Relaxed surfaces of HoNO4 (Aem2)

Miller indices refer to the conventional cell with roughly a = 10.0 Å, b = 5.5 Å, c = 5.6 Å. A slab's termination, or an adsorbate's site, needn't be the most stable one. Unless it was free, the lattice is the bulk crystal's, which may come from another functional.

A (100) slab (4 Ho, 4 N and 16 O atoms), relaxed in r2SCAN+rVV10:
24
Lattice="3.8698 0 0 -0.098 3.8686 0 0 0 33.8507" pbc="T T F"
O 1.03 0.883 7.844
N 1.459 0.464 8.872
O 2.474 0.98 9.481
O 0.871 3.305 9.481
Ho 2.807 2.923 11.054
O 2.893 0.952 12.174
O 0.909 2.887 12.174
Ho 0.921 0.989 13.293
O 2.849 1.377 14.859
O 0.484 2.919 14.859
N 3.322 2.42 15.451
O 2.861 2.87 16.45
O 0.975 0.936 17.4
N 1.436 0.486 18.399
O 2.468 0.985 18.992
O 0.866 3.311 18.992
Ho 2.807 2.923 20.557
O 2.893 0.952 21.677
O 0.909 2.886 21.677
Ho 0.921 0.989 22.797
O 2.855 1.371 24.369
O 0.49 2.915 24.369
N 3.345 2.399 24.979
O 2.915 2.817 26.006

A (100) slab (6 Ho, 6 N and 24 O atoms), relaxed in r2SCAN+rVV10 with the first 14 atoms held:
36
Lattice="3.8698 0 0 -0.098 3.8686 0 0 0 43.671" pbc="T T F"
O 2.888 2.844 16.36
O 1.002 0.91 17.49
N 1.45 0.472 18.512
O 2.483 0.984 19.121
O 0.867 3.295 19.121
Ho 2.8 2.929 20.706
O 2.886 0.959 21.836
O 0.902 2.894 21.836
Ho 0.914 0.995 22.965
O 2.851 1.361 24.55
O 0.499 2.918 24.55
N 3.336 2.407 25.159
O 2.888 2.844 26.181
O 1.002 0.91 27.311
O 1.08 0.833 7.765
N 1.507 0.417 8.794
O 2.521 0.934 9.404
O 0.918 3.259 9.404
Ho 2.854 2.877 10.977
O 2.939 0.907 12.097
O 0.956 2.842 12.097
Ho 0.967 0.944 13.216
O 2.888 1.339 14.78
O 0.523 2.881 14.78
N 3.358 2.386 15.369
N 1.472 0.452 28.302
O 2.507 0.947 28.891
O 0.905 3.273 28.891
Ho 2.853 2.878 30.455
O 2.94 0.908 31.574
O 0.955 2.841 31.574
Ho 0.968 0.943 32.694
O 2.902 1.325 34.267
O 0.537 2.868 34.267
N 3.393 2.352 34.877
O 2.966 2.768 35.906
